Relaxed structures: Ni(001) on MgTiO3(10−14) (ilmenite structure)

The metal film is strained to fit the substrate, and the learned potential PET-MAD placed it. DFT then relaxed the substrate's upper half and the film's two nearest planes, with the rest of the film rigid.

The substrate's slab alone (8 Mg, 24 O and 8 Ti atoms), relaxed in r2SCAN+rVV10:
40
Lattice="2.8329 4.1725 0 -6.1454 4.1725 0 0 0 27.9753" pbc="T T F"
O -0.934 2.451 5.5
O 1.459 4.124 6.15
O -3.63 3.217 6.184
Ti -2.428 1.843 6.478
Mg -5.585 3.898 6.618
Ti 0.164 3.041 6.797
O -0.916 4.713 7.119
Mg -2.908 4.89 7.056
O -4.874 5.633 7.176
O -1.518 2.239 8
O -2.752 6.767 8.139
O 0.715 3.429 8.873
O -3.309 4.28 8.94
Mg -1.298 3.95 9.203
Ti -4.438 6.082 9.178
Mg -1.51 1.04 9.638
Ti -1.737 7.272 9.631
O -5.668 4.873 9.895
O -0.72 5.748 9.95
O -3.394 6.539 10.678
O -1.357 2.782 10.857
O -4.03 3.571 11.582
O 0.917 4.447 11.637
Ti -3.014 2.047 11.901
Mg -3.24 8.279 11.894
Mg -3.453 5.368 12.328
Ti -0.312 3.238 12.355
O -1.441 5.039 12.592
O 0.679 1.716 12.659
O -2 2.551 13.394
O -3.232 7.079 13.531
O 0.124 3.684 14.353
O -3.837 4.604 14.411
Mg -1.844 4.427 14.474
Ti 1.229 2.103 14.734
Mg 0.832 5.42 14.913
Ti -2.324 7.474 15.053
O -1.123 6.099 15.347
O -0.066 1.021 15.382
O -3.818 6.865 16.03

The strained film alone (24 Ni atoms), relaxed in r2SCAN+rVV10:
24
Lattice="2.8329 4.1725 0 -6.1454 4.1725 0 0 0 27.9753" pbc="T T F"
Ni 0.067 0.647 18.28
Ni -1.981 2.037 18.28
Ni 1.484 2.733 18.28
Ni -4.03 3.428 18.28
Ni -0.565 4.124 18.28
Ni -2.613 5.515 18.28
Ni -0.249 2.385 19.908
Ni -2.297 3.776 19.908
Ni 1.167 4.471 19.908
Ni -4.346 5.167 19.908
Ni -0.881 5.862 19.908
Ni -2.929 7.253 19.908
Ni 0.066 0.645 21.635
Ni -1.983 2.036 21.635
Ni 1.482 2.731 21.635
Ni -4.031 3.427 21.635
Ni -0.566 4.122 21.635
Ni -2.615 5.513 21.635
Ni -0.25 2.384 23.369
Ni -2.299 3.775 23.369
Ni 1.166 4.47 23.369
Ni -4.347 5.165 23.369
Ni -0.882 5.861 23.369
Ni -2.931 7.252 23.369
